Relaxed point defects in CdAl2Se2S2 (R-3m)

Each is one defect in a periodic cell, named by the atoms that it adds and removes. Nearby atoms may have rearranged, and its site needn't be the most stable one. Unless it was free, the lattice is the bulk crystal's, which may come from another functional.

One interstitial Cd atom (Al14Cd8S14Se14, charge +1, atomic moments summing to 0.4 μB), relaxed in r2SCAN+rVV10:
50
Lattice="-9.6386 -3.3389 0 -7.7108 6.6778 0 -1.9277 -1.113 -12.6665" pbc="T T T"
Cd -13.55 -1.082 -12.614
Cd -9.639 -1.052 -12.629
Cd -5.828 -1.148 -12.617
Cd -11.576 2.165 -12.615
Cd -7.665 2.194 -12.632
Cd -15.384 2.258 -12.63
Cd -9.625 5.566 -11.273
S -11.595 -0.058 -11.168
S -7.709 0.003 -11.154
S -15.469 0.066 -11.171
S -13.439 3.337 -11.169
S -9.428 -3.187 -11.016
S -4.076 0.119 -11.025
S -9.636 3.094 -11.024
Al -15.44 0.038 -8.999
Al -11.586 0.014 -8.997
Al -7.719 0.022 -8.986
Al -13.495 3.357 -8.997
Al -3.962 0.066 -8.855
Al -9.642 3.251 -8.858
Al -9.561 -3.255 -8.848
Se -9.654 5.588 -7.961
Se -5.845 -1.134 -7.885
Se -13.523 -1.044 -7.898
Se -9.661 -1.025 -7.875
Se -15.39 2.23 -7.884
Se -11.621 2.212 -7.896
Se -7.667 2.223 -7.885
Se -11.616 0.001 -4.692
Se -7.662 0.011 -4.682
Se -3.893 -0.004 -4.693
Se -9.62 3.251 -4.705
Se -5.762 3.266 -4.68
Se -13.441 3.359 -4.693
Se -9.628 -3.363 -4.619
Al -9.641 -1.029 -3.72
Al -15.324 2.157 -3.722
Al -9.721 5.481 -3.73
Al -5.788 -1.133 -3.58
Al -11.564 2.205 -3.597
Al -7.698 2.209 -3.581
Al -3.844 2.187 -3.578
S -9.649 -0.871 -1.554
S -15.211 2.106 -1.553
S -9.855 5.413 -1.563
S -5.846 -1.113 -1.408
S -11.575 2.222 -1.429
S -3.817 2.158 -1.406
S -7.692 2.282 -1.41
Cd -9.659 -3.341 -1.291

One interstitial Al atom (Al15Cd7S14Se14, charge +3), relaxed in r2SCAN+rVV10:
50
Lattice="-9.6386 -3.3389 0 -7.7108 6.6778 0 -1.9277 -1.113 -12.6665" pbc="T T T"
Cd -13.515 -1.039 -12.663
Cd -15.353 2.211 -12.658
Cd -11.628 2.169 -12.631
S -15.448 0.003 -11.191
S -11.56 -0.023 -11.183
S -13.496 3.368 -11.182
S -9.685 -3.352 -11.091
S -7.718 0.007 -11.146
S -3.822 -0.028 -11.094
S -9.632 3.395 -11.102
Al -9.643 5.574 -10.71
Al -15.434 0.025 -9.02
Al -11.587 -0.012 -9.01
Al -7.716 0.011 -8.975
Al -13.475 3.347 -9.009
Al -9.493 -3.236 -8.884
Al -4.019 0.091 -8.885
Al -9.639 3.175 -8.893
Se -9.649 5.579 -8.103
Se -13.525 -1.062 -7.909
Se -9.655 -1.059 -7.89
Se -5.832 -1.137 -7.894
Se -15.382 2.224 -7.913
Se -11.601 2.191 -7.916
Se -7.677 2.218 -7.901
Se -11.603 -0.006 -4.693
Se -7.691 0.032 -4.655
Se -3.894 -0.012 -4.67
Se -9.623 3.301 -4.703
Se -5.757 3.286 -4.655
Se -13.469 3.366 -4.694
Se -9.64 -3.355 -4.562
Al -9.649 -1.025 -3.685
Al -15.329 2.169 -3.693
Al -11.57 2.216 -3.65
Al -9.728 5.496 -3.683
Al -5.812 -1.123 -3.586
Al -7.706 2.24 -3.581
Al -3.838 2.188 -3.584
S -9.635 -0.928 -1.482
S -15.243 2.124 -1.49
S -11.569 2.231 -1.478
S -9.812 5.448 -1.481
S -5.876 -1.147 -1.402
S -3.77 2.155 -1.4
S -7.714 2.33 -1.398
Cd -9.642 -3.353 -1.304
Cd -3.956 -0.035 -0.018
Cd -7.692 0.106 -0.022
Cd -5.705 3.267 -0.027

One interstitial Al atom (Al15Cd7S14Se14, charge +2, atomic moments summing to 0.5 μB), relaxed in r2SCAN+rVV10:
50
Lattice="-9.6386 -3.3389 0 -7.7108 6.6778 0 -1.9277 -1.113 -12.6665" pbc="T T T"
Cd -13.512 -1.078 -12.657
Cd -15.381 2.218 -12.659
Cd -9.633 -1.051 -12.631
Cd -5.842 -1.144 -12.647
Cd -11.599 2.191 -12.633
Cd -7.662 2.188 -12.646
Al -9.64 5.572 -11.329
S -15.44 0.012 -11.19
S -11.573 -0.016 -11.184
S -13.493 3.357 -11.185
S -7.713 0.007 -11.147
S -9.652 -3.34 -11.017
S -3.847 -0.009 -11.019
S -9.637 3.361 -11.02
Al -15.44 0.025 -9.013
Al -11.581 0.007 -9.006
Al -7.719 0.02 -8.974
Al -13.489 3.36 -9.007
Al -9.607 -3.292 -8.813
Al -3.91 0.034 -8.814
Al -9.645 3.311 -8.815
Se -13.518 -1.056 -7.921
Se -5.835 -1.13 -7.898
Se -9.66 -1.049 -7.892
Se -15.392 2.226 -7.914
Se -11.611 2.21 -7.917
Se -7.681 2.227 -7.9
Se -9.65 5.585 -7.855
Se -11.616 -0.003 -4.693
Se -7.671 0.031 -4.67
Se -3.905 -0.008 -4.666
Se -9.615 3.261 -4.701
Se -5.758 3.27 -4.661
Se -13.448 3.369 -4.692
Se -9.632 -3.356 -4.619
Al -9.642 -1.031 -3.725
Al -15.33 2.167 -3.729
Al -9.716 5.487 -3.733
Al -5.812 -1.13 -3.568
Al -11.566 2.208 -3.62
Al -7.697 2.226 -3.562
Al -3.839 2.187 -3.569
S -9.846 5.43 -1.554
S -9.633 -0.884 -1.546
S -15.221 2.102 -1.549
S -11.568 2.224 -1.451
S -5.866 -1.132 -1.386
S -3.796 2.156 -1.386
S -7.7 2.302 -1.381
Cd -9.651 -3.346 -1.288

Cd in place of one S atom (Al14Cd8S13Se14, charge +2), relaxed in r2SCAN+rVV10:
49
Lattice="-9.6386 -3.3389 0 -7.7108 6.6778 0 -1.9277 -1.113 -12.6665" pbc="T T T"
Cd -11.542 2.123 -12.507
Cd -6.093 -1.107 -12.195
Cd -18.968 2.306 -12.192
S -15.467 0.037 -11.288
S -3.876 -0.016 -11.328
S -9.37 -3.183 -11.151
S -11.564 -0.118 -11.221
S -13.482 3.262 -11.25
S -9.664 3.343 -11.236
S -7.919 0.173 -11.142
Al -15.434 0.008 -9.11
Al -3.865 -0.01 -9.109
Al -13.485 3.309 -9.059
Al -9.578 -3.303 -8.982
Al -11.554 -0.029 -9.046
Al -7.753 0.039 -8.973
Al -9.639 3.331 -9.043
Se -13.522 -1.138 -8.075
Se -5.789 -1.12 -8.072
Se -9.643 5.584 -8.076
Se -15.387 2.192 -7.993
Se -11.563 2.206 -8.022
Se -7.707 2.272 -7.983
Se -9.652 -1.101 -7.92
Se -9.6 -3.324 -4.779
Se -3.887 0.005 -4.788
Se -11.564 -0.002 -4.687
Se -7.694 0.014 -4.656
Se -9.627 3.319 -4.731
Se -13.486 3.356 -4.653
Se -5.787 3.36 -4.66
Al -9.641 5.54 -3.755
Al -9.624 -1.129 -3.688
Al -11.558 2.225 -3.664
Al -3.871 2.206 -3.692
Al -5.755 -1.09 -3.631
Al -7.716 2.238 -3.636
Al -15.438 2.255 -3.644
S -9.726 -1.22 -1.482
Cd -1.919 0.134 -1.545
S -3.793 2.096 -1.491
S -15.543 2.256 -1.458
S -11.463 2.307 -1.49
S -7.754 2.29 -1.453
S -5.712 -1.055 -1.443
Cd -13.486 3.312 -0.195
Cd -7.732 0.024 -0.13
Cd -5.771 3.372 -0.087
Cd -11.613 0.105 -0.03

Cd in place of one S atom (Al14Cd8S13Se14, charge +4), loosely relaxed in r2SCAN+rVV10:
49
Lattice="-9.6386 -3.3389 0 -7.7108 6.6778 0 -1.9277 -1.113 -12.6665" pbc="T T T"
Cd -9.667 -1.184 -12.611
Cd -5.973 -0.962 -12.334
Cd -11.668 2.05 -12.189
Cd -11.583 -4.165 -12.008
S -15.393 0.098 -11.273
S -9.673 3.429 -11.305
S -11.612 -0.202 -11.156
S -7.947 0.162 -11.173
S -13.518 3.446 -11.189
S -4.026 0.168 -11.086
S -9.473 -3.312 -11.036
Al -15.431 0.085 -9.094
Al -9.667 3.295 -9.087
Al -11.608 -0.023 -8.98
Al -7.805 0.064 -8.989
Al -13.534 3.398 -8.996
Al -9.524 -3.217 -8.87
Al -4.044 0.132 -8.908
Se -11.595 2.253 -8.047
Se -7.724 2.315 -8.035
Se -9.689 5.614 -7.975
Se -5.905 -1.074 -7.935
Se -13.569 -1.016 -7.908
Se -15.399 2.239 -7.892
Se -9.683 -1.04 -7.839
Al -9.761 5.434 -5.435
Se -9.647 3.086 -4.931
Se -4.001 -0.035 -4.777
Se -5.736 3.241 -4.72
Se -13.438 3.315 -4.738
Se -11.558 -0.066 -4.607
Se -7.761 -0.141 -4.59
Se -9.772 -3.53 -4.353
Al -15.216 2.087 -3.709
Al -7.696 2.143 -3.743
Al -5.806 -1.21 -3.56
Al -3.825 2.127 -3.615
Al -11.556 2.207 -3.636
Al -9.702 -1.135 -3.482
Cd -8.176 4.97 -2.11
S -7.901 2.545 -1.574
S -15.416 2.292 -1.525
S -11.469 2.41 -1.47
S -5.758 -1.016 -1.391
S -3.845 2.101 -1.438
S -9.675 -1.271 -1.304
Cd -11.627 0.104 -0.17
Cd -13.444 3.411 -0.02
Cd -5.681 3.394 -0.015

Cd in place of one S atom (Al14Cd8S13Se14, charge +1, atomic moments summing to 0.5 μB), relaxed in r2SCAN+rVV10:
49
Lattice="-9.6386 -3.3389 0 -7.7108 6.6778 0 -1.9277 -1.113 -12.6665" pbc="T T T"
Cd -11.551 2.345 -12.599
Cd -5.905 -1.123 -12.173
Cd -19.152 2.26 -12.12
S -15.453 0.028 -11.317
S -11.565 0.018 -11.276
S -9.474 -3.218 -11.18
S -7.855 0.1 -11.199
S -13.545 3.231 -11.186
S -9.582 3.272 -11.169
S -3.874 0.117 -11.127
Al -15.429 0.037 -9.142
Al -11.573 0.022 -9.106
Al -9.596 -3.275 -9.006
Al -7.741 0.055 -9.029
Al -3.875 0.063 -8.951
Al -13.492 3.342 -9.015
Al -9.638 3.352 -8.995
Se -9.668 -1.054 -7.982
Se -5.822 -1.097 -8.007
Se -13.515 -1.025 -8.009
Se -15.421 2.216 -7.997
Se -11.569 2.228 -7.995
Se -7.679 2.268 -7.993
Se -9.626 5.607 -8.013
Se -9.525 -3.281 -4.863
Se -3.947 0.042 -4.858
Se -9.623 3.296 -4.796
Se -11.554 -0.005 -4.666
Se -13.481 3.353 -4.653
Se -7.71 0.009 -4.628
Se -5.772 3.349 -4.649
Al -9.626 5.606 -3.958
Al -11.54 2.241 -3.666
Al -3.849 2.19 -3.66
Al -9.639 -1.15 -3.641
Al -5.761 -1.09 -3.623
Al -15.435 2.245 -3.646
Al -7.723 2.25 -3.645
S -9.735 -1.312 -1.456
Cd -1.889 -0.409 -1.494
S -3.742 2.038 -1.479
S -15.579 2.234 -1.468
S -11.475 2.326 -1.493
S -7.79 2.291 -1.464
S -5.696 -1.041 -1.443
Cd -13.542 3.321 -0.208
Cd -5.714 3.303 -0.173
Cd -7.771 0.004 -0.144
Cd -11.562 0.083 -0.079

Cd in place of one S atom (Al14Cd8S13Se14, charge +3, atomic moments summing to 0.5 μB), loosely relaxed in r2SCAN+rVV10:
49
Lattice="-9.6386 -3.3389 0 -7.7108 6.6778 0 -1.9277 -1.113 -12.6665" pbc="T T T"
Cd -5.899 -1.021 -12.404
Cd -11.633 2.119 -12.27
Cd -11.532 -4.249 -12.141
S -15.426 0.057 -11.275
S -11.589 -0.14 -11.173
S -7.867 0.1 -11.187
S -13.537 3.399 -11.203
S -9.643 3.399 -11.199
S -9.509 -3.241 -11.086
S -3.958 0.1 -11.107
Al -15.437 0.048 -9.099
Al -11.593 -0.023 -9
Al -7.777 0.042 -9.01
Al -9.652 3.28 -9.004
Al -13.518 3.37 -9.015
Al -9.537 -3.242 -8.918
Al -3.998 0.091 -8.931
Se -5.873 -1.102 -7.952
Se -11.602 2.23 -8.005
Se -7.699 2.268 -7.989
Se -9.668 -1.056 -7.876
Se -13.554 -1.043 -7.939
Se -15.403 2.216 -7.934
Se -9.669 5.597 -7.934
Al -9.697 5.498 -5.308
Se -3.989 -0.002 -4.781
Se -9.635 3.149 -4.838
Se -13.481 3.307 -4.676
Se -5.751 3.272 -4.684
Se -9.624 -3.378 -4.613
Se -7.738 -0.081 -4.591
Se -11.562 -0.035 -4.62
Al -15.346 2.123 -3.662
Al -7.68 2.173 -3.661
Al -5.802 -1.189 -3.569
Al -11.579 2.216 -3.607
Al -3.823 2.161 -3.607
Al -9.687 -1.128 -3.529
Cd -8.556 5.153 -1.919
S -15.556 2.246 -1.484
S -7.853 2.453 -1.494
S -9.673 -1.242 -1.351
S -5.734 -1.058 -1.402
S -3.826 2.107 -1.435
S -11.499 2.359 -1.443
Cd -7.736 0.037 -0.071
Cd -11.606 0.073 -0.102
Cd -5.731 3.348 -0.033
Cd -13.514 3.37 -0.029

Cd in place of one Se atom (Al14Cd8S14Se13, charge +2), relaxed in r2SCAN+rVV10:
49
Lattice="-9.6386 -3.3389 0 -7.7108 6.6778 0 -1.9277 -1.113 -12.6665" pbc="T T T"
Cd -5.799 -1.091 -12.58
Cd -11.581 2.214 -12.629
S -9.713 -3.383 -11.252
S -15.438 -0.007 -11.223
S -11.562 -0.021 -11.239
S -7.744 0.007 -11.156
S -3.77 -0.027 -11.202
S -13.523 3.34 -11.185
S -9.64 3.43 -11.228
Al -9.235 -3.107 -9.222
Al -15.445 0.046 -9.075
Al -11.59 -0.045 -9.094
Al -4.114 0.154 -9.124
Al -9.632 3.085 -9.14
Al -7.729 0.028 -9.004
Al -13.428 3.349 -9.04
Se -13.515 -1.079 -7.963
Se -15.388 2.25 -7.954
Se -11.536 2.183 -7.974
Se -9.667 -1.11 -7.949
Se -5.8 -1.099 -7.936
Se -7.717 2.261 -7.935
Cd -9.726 5.449 -7.255
Se -9.678 -3.37 -4.664
Se -11.579 0.002 -4.675
Se -7.708 0.002 -4.673
Se -5.773 3.314 -4.68
Se -13.503 3.351 -4.684
Se -3.839 -0.014 -4.644
Se -9.64 3.364 -4.646
Al -15.414 2.196 -3.652
Al -9.651 -1.1 -3.646
Al -5.811 -1.129 -3.59
Al -11.603 2.22 -3.612
Al -7.69 2.216 -3.602
Al -3.849 2.23 -3.588
Al -9.658 5.558 -3.542
S -9.648 -1.089 -1.479
S -15.397 2.204 -1.485
S -11.561 2.229 -1.451
S -5.768 -1.107 -1.424
S -7.731 2.245 -1.437
S -3.865 2.2 -1.419
S -9.71 5.537 -1.392
Cd -9.649 -3.35 -0.257
Cd -7.702 -0.002 -0.055
Cd -11.584 0.004 -0.029
Cd -13.494 3.332 -0.036
Cd -5.8 3.332 -0.02

Cd in place of one Se atom (Al14Cd8S14Se13, charge -2), relaxed in r2SCAN+rVV10:
49
Lattice="-9.6386 -3.3389 0 -7.7108 6.6778 0 -1.9277 -1.113 -12.6665" pbc="T T T"
Cd -15.422 2.25 -12.664
Cd -13.512 -1.143 -12.633
Cd -5.74 -1.102 -12.625
Cd -11.547 2.221 -12.643
Cd -9.636 5.565 -12.406
S -15.445 0.04 -11.255
S -11.582 -0.034 -11.262
S -7.714 0.006 -11.301
S -9.565 -3.294 -11.21
S -3.91 0.041 -11.154
S -13.46 3.337 -11.243
S -9.633 3.257 -11.202
Al -11.639 -0.063 -9.077
Al -7.717 0.022 -9.123
Al -15.486 0.148 -9.07
Al -13.379 3.35 -9.055
Al -9.614 -3.253 -8.958
Al -3.921 0.048 -8.89
Al -9.601 3.293 -8.945
Se -9.627 -0.948 -8.055
Se -5.924 -1.142 -8.036
Se -13.631 -0.989 -8.037
Se -11.573 2.087 -8.044
Se -7.605 2.15 -8.044
Se -15.312 2.337 -8.036
Cd -9.638 5.57 -7.983
Se -9.649 -3.356 -4.71
Se -11.556 -0.018 -4.683
Se -7.717 -0.028 -4.69
Se -3.838 -0.015 -4.705
Se -13.492 3.316 -4.686
Se -9.649 3.343 -4.7
Se -5.789 3.334 -4.691
Al -9.643 -1.144 -3.603
Al -5.778 -1.131 -3.641
Al -15.436 2.215 -3.613
Al -11.57 2.207 -3.62
Al -7.723 2.205 -3.649
Al -3.86 2.214 -3.637
Al -9.635 5.556 -3.594
S -9.652 -1.176 -1.454
S -5.742 -1.104 -1.493
S -11.56 2.213 -1.469
S -7.722 2.201 -1.5
S -3.873 2.233 -1.485
S -15.461 2.263 -1.466
S -9.594 5.579 -1.446
Cd -7.717 -0.033 -0.013
Cd -5.805 3.368 -0.012

Cd in place of one Se atom (Al14Cd8S14Se13, charge -4), relaxed in r2SCAN+rVV10:
49
Lattice="-9.6386 -3.3389 0 -7.7108 6.6778 0 -1.9277 -1.113 -12.6665" pbc="T T T"
Cd -13.47 -1.145 -12.489
Cd -7.753 2.218 -12.498
Cd -15.473 2.251 -12.506
Cd -9.667 -1.154 -12.43
S -9.716 3.337 -11.253
S -13.45 3.368 -11.31
S -7.637 -0.052 -11.249
S -3.884 -0.067 -11.234
S -15.428 0.01 -11.185
S -11.582 0.101 -11.223
S -9.731 -3.393 -11.143
Al -7.699 0.045 -9.057
Al -13.436 3.374 -9.093
Al -3.534 -0.185 -8.968
Al -11.588 0.035 -9.022
Al -15.423 0.089 -8.984
Al -9.609 3.829 -8.996
Al -9.984 -3.503 -8.891
Se -13.534 -1.085 -8.088
Se -5.817 -1.111 -8.092
Se -9.624 -1.011 -8.085
Se -11.558 2.24 -8.092
Se -7.694 2.249 -8.095
Se -15.378 2.335 -8.1
Cd -9.677 5.676 -7.038
Se -9.386 -3.242 -4.682
Se -4.132 0.099 -4.666
Se -9.62 3.027 -4.698
Se -11.611 -0.112 -4.615
Se -7.74 -0.043 -4.642
Se -13.39 3.288 -4.597
Se -5.815 3.395 -4.616
Al -9.658 5.536 -4.283
Al -9.626 -1.141 -3.555
Al -5.854 -1.147 -3.551
Al -7.698 2.16 -3.572
Al -3.958 2.215 -3.551
Al -11.51 2.101 -3.549
Al -15.354 2.267 -3.538
S -9.638 5.566 -1.964
S -9.64 -1.107 -1.405
S -5.852 -1.144 -1.398
S -15.404 2.191 -1.392
S -11.602 2.179 -1.401
S -7.667 2.153 -1.421
S -3.865 2.276 -1.401
Cd -3.755 -0.049 -0.201
Cd -9.622 3.447 -0.219
Cd -7.783 6.627 -0.038

Cd in place of one Se atom (Al14Cd8S14Se13, charge +1, atomic moments summing to 0.4 μB), relaxed in r2SCAN+rVV10:
49
Lattice="-9.6386 -3.3389 0 -7.7108 6.6778 0 -1.9277 -1.113 -12.6665" pbc="T T T"
Cd -13.512 -1.088 -12.645
Cd -5.796 -1.084 -12.605
S -9.629 -3.324 -11.202
S -15.444 0.017 -11.215
S -11.565 0.022 -11.219
S -3.844 0.014 -11.179
S -7.736 0.056 -11.187
S -13.486 3.354 -11.211
S -9.638 3.426 -11.247
Al -9.621 2.942 -9.194
Al -9.395 -3.338 -9.057
Al -11.596 -0.094 -9.068
Al -15.404 0.014 -9.061
Al -13.427 3.331 -9.059
Al -7.757 -0.042 -9.033
Al -4.074 0 -9.036
Se -13.517 -1.131 -7.965
Se -9.67 -1.134 -7.965
Se -11.524 2.166 -7.981
Se -7.712 2.228 -7.963
Se -5.894 -1.153 -7.934
Se -15.275 2.195 -7.947
Cd -9.609 5.58 -7.781
Se -9.672 -3.347 -4.658
Se -11.585 0.006 -4.657
Se -7.72 0.006 -4.652
Se -3.856 -0.002 -4.653
Se -5.791 3.331 -4.653
Se -13.508 3.351 -4.66
Se -9.652 3.37 -4.656
Al -9.659 -1.104 -3.614
Al -5.802 -1.114 -3.591
Al -15.434 2.219 -3.62
Al -11.593 2.23 -3.607
Al -7.724 2.228 -3.602
Al -3.864 2.225 -3.592
Al -9.663 5.571 -3.561
S -15.433 2.259 -1.456
S -9.648 -1.057 -1.448
S -5.775 -1.088 -1.427
S -11.581 2.239 -1.445
S -7.727 2.248 -1.437
S -3.855 2.227 -1.426
S -9.651 5.598 -1.405
Cd -9.635 -3.256 -0.079
Cd -5.784 3.367 -0.053
Cd -7.699 0.021 -0.003
Cd -13.498 3.359 -0.012
Cd -9.659 3.358 -0.024

Cd in place of one Se atom (Al14Cd8S14Se13, charge -3, atomic moments summing to 0.4 μB), relaxed in r2SCAN+rVV10:
49
Lattice="-9.6386 -3.3389 0 -7.7108 6.6778 0 -1.9277 -1.113 -12.6665" pbc="T T T"
Cd -13.466 -1.123 -12.513
Cd -9.659 -1.132 -12.454
Cd -15.458 2.243 -12.533
Cd -7.736 2.222 -12.532
S -3.891 -0.057 -11.255
S -13.46 3.371 -11.293
S -9.701 3.363 -11.275
S -9.692 -3.382 -11.156
S -15.415 -0.001 -11.182
S -7.649 -0.03 -11.239
S -11.575 0.106 -11.221
Al -7.762 0.047 -9.057
Al -13.443 3.341 -9.094
Al -9.677 3.892 -9.079
Al -3.677 -0.358 -9.025
Al -15.391 -0.027 -8.99
Al -11.577 -0.002 -9.03
Al -9.81 -3.62 -8.928
Se -13.477 -1.219 -8.092
Se -9.642 -1.11 -8.074
Se -5.881 -1.13 -8.066
Se -15.308 2.214 -8.05
Se -11.537 2.249 -8.096
Se -7.772 2.298 -8.11
Cd -9.638 5.719 -7.013
Se -9.419 -3.237 -4.652
Se -9.629 3.117 -4.69
Se -11.6 -0.074 -4.623
Se -7.745 -0.009 -4.645
Se -4.102 0.102 -4.649
Se -13.412 3.324 -4.61
Se -5.809 3.402 -4.625
Al -9.664 5.577 -4.162
Al -11.53 2.146 -3.561
Al -7.703 2.196 -3.574
Al -3.942 2.242 -3.553
Al -9.629 -1.108 -3.549
Al -5.862 -1.121 -3.544
Al -15.352 2.269 -3.541
S -9.638 5.586 -1.882
S -9.634 -1.088 -1.397
S -5.851 -1.13 -1.391
S -15.397 2.2 -1.394
S -11.597 2.199 -1.408
S -7.679 2.18 -1.422
S -3.856 2.282 -1.402
Cd -3.773 -0.037 -0.188
Cd -9.633 3.451 -0.201
Cd -7.769 6.65 -0.052

Cd in place of one Al atom (Al13Cd8S14Se14, charge -1), loosely relaxed in r2SCAN+rVV10:
49
Lattice="-9.6386 -3.3389 0 -7.7108 6.6778 0 -1.9277 -1.113 -12.6665" pbc="T T T"
Cd -5.766 -1.123 -12.644
Cd -11.562 2.24 -12.643
Cd -9.656 5.554 -12.636
S -9.646 -3.332 -11.218
S -15.422 0.004 -11.229
S -11.563 0.006 -11.231
S -7.711 -0.003 -11.226
S -3.858 0.042 -11.163
S -13.53 3.318 -11.178
S -9.604 3.321 -11.16
Al -9.645 -3.322 -9.059
Al -15.416 0.02 -9.072
Al -11.569 0.03 -9.074
Al -7.704 0.014 -9.069
Al -3.858 0.025 -9.015
Al -13.5 3.346 -9.034
Al -9.629 3.353 -9.013
Se -13.492 -1.074 -7.994
Se -9.647 -1.089 -8.022
Se -5.799 -1.106 -7.987
Se -15.438 2.234 -7.997
Se -11.573 2.232 -7.982
Se -7.69 2.229 -7.996
Se -9.638 5.586 -7.966
Se -9.459 -3.245 -4.776
Se -4.04 0.093 -4.778
Se -9.639 3.107 -4.779
Se -11.589 -0.073 -4.645
Se -7.704 -0.024 -4.64
Se -13.422 3.312 -4.644
Se -5.809 3.38 -4.635
Cd -9.638 5.545 -3.679
Al -9.628 -1.148 -3.622
Al -5.774 -1.116 -3.626
Al -11.521 2.152 -3.619
Al -7.733 2.2 -3.629
Al -3.915 2.193 -3.62
Al -15.403 2.27 -3.622
S -9.64 -1.127 -1.451
S -5.771 -1.118 -1.454
S -15.427 2.236 -1.45
S -7.714 2.228 -1.458
S -11.553 2.217 -1.45
S -3.867 2.213 -1.449
S -9.634 5.558 -1.252
Cd -11.568 -0.005 -0.033
Cd -7.708 -0.003 -0.045
Cd -13.495 3.339 -0.034
Cd -5.786 3.341 -0.033

Al in place of one S atom (Al15Cd7S13Se14, charge +1), relaxed in r2SCAN+rVV10:
49
Lattice="-9.6386 -3.3389 0 -7.7108 6.6778 0 -1.9277 -1.113 -12.6665" pbc="T T T"
Cd -9.699 -1.191 -12.662
Cd -11.563 2.276 -12.567
Cd -5.728 -1.142 -12.54
Cd -10.125 5.273 -11.708
S -9.845 -3.425 -11.251
S -11.643 -0.057 -11.292
S -15.492 0.014 -11.339
S -7.766 -0.089 -11.229
S -13.542 3.293 -11.243
S -4.134 0.253 -10.973
S -9.578 2.961 -10.954
Al -15.46 -0.005 -9.151
Al -9.68 -3.326 -9.077
Al -11.634 -0.004 -9.111
Al -7.732 0.005 -9.061
Al -13.502 3.342 -9.057
Al -3.96 0.051 -8.829
Al -9.647 3.258 -8.817
Se -9.705 -1.088 -8.071
Se -15.467 2.21 -8.098
Se -9.673 5.572 -7.964
Se -5.872 -1.168 -7.93
Se -13.552 -1.015 -7.945
Se -11.655 2.177 -7.949
Se -7.638 2.189 -7.927
Se -9.466 -3.254 -5.049
Se -11.547 0.048 -4.71
Se -3.8 0.003 -4.681
Se -7.623 0.055 -4.655
Se -5.734 3.306 -4.698
Se -13.411 3.385 -4.708
Se -9.576 3.36 -4.705
Al -9.591 -1.131 -3.822
Al -15.394 2.256 -3.832
Al -9.434 5.659 -3.761
Al -5.729 -1.103 -3.609
Al -3.799 2.217 -3.65
Al -11.513 2.266 -3.648
Al -7.685 2.269 -3.61
S -15.686 2.209 -1.651
S -9.733 -1.389 -1.645
Al -8.309 6.296 -1.568
S -3.804 2.121 -1.461
S -11.566 2.335 -1.474
S -5.741 -1.092 -1.424
S -7.816 2.238 -1.423
Cd -11.561 0.044 -0.16
Cd -5.773 3.24 -0.071
Cd -13.667 3.335 -0.068

Al in place of one S atom (Al15Cd7S13Se14, charge +3), relaxed in r2SCAN+rVV10:
49
Lattice="-9.6386 -3.3389 0 -7.7108 6.6778 0 -1.9277 -1.113 -12.6665" pbc="T T T"
Cd -7.759 2.239 -12.653
Cd -13.581 -0.926 -12.549
Cd -11.539 2.044 -12.513
Cd -6.129 -1.293 -12.199
Cd -18.899 2.196 -12.236
S -3.878 -0.117 -11.546
S -15.541 0.044 -11.264
S -9.368 -3.226 -11.171
S -11.533 -0.188 -11.194
S -13.491 3.122 -11.23
S -9.719 3.293 -11.21
S -7.838 0.128 -11.128
Al -3.862 -0.069 -9.242
Al -15.46 -0.024 -9.079
Al -9.579 -3.344 -8.995
Al -11.546 -0.065 -9.01
Al -13.486 3.243 -9.041
Al -9.653 3.286 -9.017
Al -7.738 0.004 -8.949
Se -13.533 -1.228 -8.152
Se -5.743 -1.157 -8.128
Se -9.672 5.569 -8.132
Se -15.404 2.159 -7.972
Se -11.565 2.16 -7.984
Se -7.723 2.236 -7.956
Se -9.637 -1.149 -7.921
Se -9.63 -3.301 -4.755
Se -3.845 0.033 -4.772
Se -11.55 0.08 -4.748
Se -7.679 0.087 -4.676
Se -13.484 3.405 -4.656
Se -5.799 3.404 -4.682
Se -9.615 3.5 -4.559
Al -9.615 -1.074 -3.786
Al -3.859 2.266 -3.796
Al -5.746 -1.037 -3.658
Al -15.437 2.298 -3.669
Al -11.549 2.284 -3.663
Al -7.711 2.294 -3.61
Al -9.638 5.733 -3.519
S -9.767 -1.217 -1.556
S -3.747 2.102 -1.569
S -5.733 -1.068 -1.46
Al -1.933 0.724 -1.494
S -15.549 2.189 -1.477
S -11.47 2.265 -1.479
S -7.717 2.231 -1.422
Cd -13.502 3.285 -0.257
Cd -7.683 0.011 -0.04

Al in place of one S atom (Al15Cd7S13Se14, charge -1), relaxed in r2SCAN+rVV10:
49
Lattice="-9.6386 -3.3389 0 -7.7108 6.6778 0 -1.9277 -1.113 -12.6665" pbc="T T T"
Cd -7.69 2.182 -12.618
Cd -9.659 -0.97 -12.506
Cd -11.915 2.577 -12.021
S -9.724 -3.322 -11.255
S -7.64 -0.01 -11.283
S -3.937 0.002 -11.245
S -15.428 0.056 -11.233
S -11.692 0.117 -11.234
S -9.595 3.256 -11.026
S -13.98 3.538 -10.932
Al -9.721 -3.373 -9.088
Al -15.475 -0.009 -9.072
Al -11.65 0.007 -9.065
Al -7.763 0.018 -9.124
Al -3.939 -0.025 -9.104
Al -9.674 3.309 -8.899
Al -13.642 3.351 -8.833
Se -9.701 -1.11 -8.081
Se -13.552 -1.129 -8.024
Se -7.715 2.182 -7.955
Se -9.722 5.592 -7.972
Se -5.864 -1.052 -7.928
Se -15.587 2.163 -7.906
Se -11.672 2.191 -7.933
Se -9.679 3.224 -4.91
Se -9.535 -3.243 -4.746
Se -3.842 -0.002 -4.713
Se -5.751 3.325 -4.717
Se -13.443 3.403 -4.716
Se -11.562 -0.007 -4.636
Se -7.673 0.064 -4.639
Al -9.581 5.471 -3.764
Al -15.359 2.237 -3.707
Al -7.759 2.333 -3.695
Al -9.589 -1.07 -3.604
Al -5.758 -1.083 -3.613
Al -11.57 2.236 -3.611
Al -3.84 2.196 -3.605
S -15.001 1.952 -1.613
S -11.469 2.296 -1.456
S -7.936 2.703 -1.533
Al -8.82 4.929 -1.471
S -5.798 -0.991 -1.449
S -9.512 -0.938 -1.447
S -3.766 1.961 -1.447
Cd -3.342 -0.482 -0.442
Cd -9.599 -3.315 -0.063
Cd -11.621 0 -0.108
Cd -13.506 3.391 -0.119
